Relaxed surfaces of SiBe2C2 (P42/nmc)

Miller indices refer to the conventional cell with roughly a = 3.1 Å, c = 8.8 Å. A slab's termination, or an adsorbate's site, needn't be the most stable one. Unless it was free, the lattice is the bulk crystal's, which may come from another functional.

A (102) slab (20 Be, 20 C and 10 Si atoms), relaxed in r2SCAN+rVV10:
50
Lattice="3.044 0 0 0 10.7233 0 0 0 25.2193" pbc="T T F"
Be 1.522 0.985 6.843
Si 0 8.857 7.228
Be 0 5.017 7.293
C 1.522 9.917 7.329
C 0 1.833 7.399
Be 1.522 6.347 7.445
C 1.522 4.606 7.634
C 0 7.115 7.578
Si 1.522 2.852 8.085
Be 0 0.348 8.253
Be 1.522 9.797 9.359
Be 1.522 4.861 9.519
Si 0 7.136 9.538
C 0 0.062 9.96
C 1.522 2.826 10.023
C 1.522 8.179 10.072
C 0 5.44 10.224
Be 0 3.609 10.457
Si 1.522 1.079 10.649
Be 0 9.188 10.778
Be 1.522 8.056 11.869
Be 1.522 3.03 12.133
Si 0 5.515 12.07
C 1.522 1.123 12.531
C 0 9.09 12.518
C 0 3.728 12.688
C 1.522 6.485 12.701
Be 0 1.822 13.086
Si 1.522 10.06 13.149
Be 0 7.519 13.35
Be 1.522 6.387 14.441
Si 0 3.772 14.57
Be 1.522 1.242 14.762
C 1.522 10.135 14.995
C 0 7.395 15.147
C 0 2.026 15.196
C 1.522 4.79 15.26
Si 1.522 8.439 15.681
Be 0 10.714 15.7
Be 0 5.778 15.86
Be 1.522 4.503 16.966
Si 0 1.999 17.134
C 0 0.245 17.586
C 1.522 8.46 17.641
C 1.522 3.019 17.82
Be 0 9.228 17.775
C 0 5.658 17.89
Be 1.522 10.558 17.926
Si 1.522 6.717 17.991
Be 0 3.867 18.376

A (001) slab (8 Be, 8 C and 4 Si atoms), relaxed in r2SCAN+rVV10:
20
Lattice="3.044 0 0 0 3.044 0 0 0 30.9824" pbc="T T F"
Be 0 0 7.239
C 1.522 0 7.761
Si 1.522 1.522 8.858
C 0 1.522 10.012
Be 0 0 10.886
Be 1.522 1.522 11.27
C 1.522 0 12.147
Si 0 0 13.284
C 0 1.522 14.421
Be 1.522 1.522 15.295
Be 0 0 15.688
C 1.522 0 16.561
Si 1.522 1.522 17.698
C 0 1.522 18.836
Be 0 0 19.713
Be 1.522 1.522 20.096
C 1.522 0 20.971
Si 0 0 22.124
C 0 1.522 23.221
Be 1.522 1.522 23.743

A (101) slab (16 Be, 16 C and 8 Si atoms), relaxed in r2SCAN+rVV10:
40
Lattice="3.044 0 0 0 9.3376 0 0 0 25.2309" pbc="T T F"
C 1.522 0.901 7.059
Si 0 9.147 7.137
Be 0 2.002 7.43
Be 1.522 6.834 8.044
C 0 7.593 7.976
Be 0 5.58 8.266
C 1.522 5.207 8.65
Be 1.522 1.358 8.915
C 0 2.509 9.109
Si 1.522 3.656 9.579
Si 0 8.204 9.86
C 1.522 0.021 10.081
Be 0 1.184 10.442
Be 1.522 5.976 10.461
C 0 6.761 10.965
C 1.522 4.197 11.39
Be 0 5.045 11.641
Be 1.522 0.409 11.839
C 0 1.581 12.148
Si 1.522 2.695 12.498
Si 0 7.342 12.733
C 1.522 8.456 13.083
Be 0 0.29 13.392
Be 1.522 4.992 13.59
C 0 5.84 13.841
C 1.522 3.276 14.266
Be 0 4.061 14.769
Be 1.522 8.853 14.789
C 0 0.678 15.15
Si 1.522 1.833 15.371
Si 0 6.381 15.652
C 1.522 7.528 16.122
Be 0 8.679 16.315
C 0 4.83 16.581
Be 1.522 4.457 16.965
Be 0 3.203 17.187
C 1.522 2.444 17.255
Be 1.522 8.035 17.801
Si 1.522 0.89 18.094
C 0 9.136 18.172

A (203) slab (32 Be, 32 C and 16 Si atoms), relaxed in r2SCAN+rVV10:
80
Lattice="3.044 0 0 0 19.8769 0 0 0 24.7153" pbc="T T F"
Be 0 5.078 6.699
Be 1.522 1.257 6.886
C 1.522 4.937 7.149
C 0 2.151 7.327
Si 0 18.366 7.618
C 1.522 19.419 7.594
Si 1.522 3.272 7.861
Be 1.522 10.521 8.118
Be 0 14.601 8.121
Be 1.522 15.918 8.143
C 0 16.692 8.195
Be 0 0.799 8.358
C 1.522 14.226 8.499
C 0 11.436 8.557
Be 1.522 5.54 8.811
Si 0 7.756 8.917
C 1.522 8.818 8.854
Si 1.522 12.529 9.116
C 0 6.122 9.564
Be 0 10.072 9.597
Be 1.522 19.547 9.611
C 1.522 3.466 9.799
C 0 0.721 10.09
Be 0 4.306 10.068
Si 0 16.94 10.126
Be 1.522 14.657 10.386
C 1.522 18.043 10.543
Si 1.522 1.818 10.628
Be 1.522 8.975 10.876
C 1.522 12.761 11.023
C 0 15.357 11.026
Be 0 19.118 11.093
C 0 10.017 11.326
Si 0 6.421 11.413
Be 0 13.548 11.422
Be 1.522 3.963 11.746
C 1.522 7.489 11.858
Si 1.522 11.123 11.866
C 0 4.745 12.227
Be 1.522 18.155 12.325
Be 0 8.588 12.39
C 1.522 2.122 12.488
Si 0 15.62 12.849
C 0 19.254 12.857
Be 0 2.903 12.97
Si 1.522 0.446 13.302
Be 1.522 13.196 13.294
C 1.522 16.726 13.389
Be 1.522 7.625 13.622
C 1.522 11.386 13.689
C 0 13.983 13.692
Be 0 17.769 13.839
Si 0 5.048 14.087
C 0 8.7 14.172
Be 0 12.086 14.33
Be 1.522 2.56 14.647
C 1.522 6.145 14.625
Si 1.522 9.803 14.59
C 0 3.4 14.917
Be 0 7.196 15.104
Be 1.522 16.671 15.118
C 1.522 0.745 15.151
Si 0 14.214 15.6
Si 1.522 18.987 15.798
Be 0 1.326 15.904
C 0 17.925 15.861
C 0 12.517 16.217
C 1.522 15.307 16.158
Be 1.522 6.068 16.357
C 1.522 10.051 16.521
Be 0 10.825 16.572
Be 1.522 12.142 16.594
Be 0 16.222 16.597
Si 0 3.594 16.854
C 0 7.324 17.121
Si 1.522 8.378 17.097
C 1.522 4.715 17.388
C 0 1.93 17.567
Be 0 5.609 17.829
Be 1.522 1.788 18.017
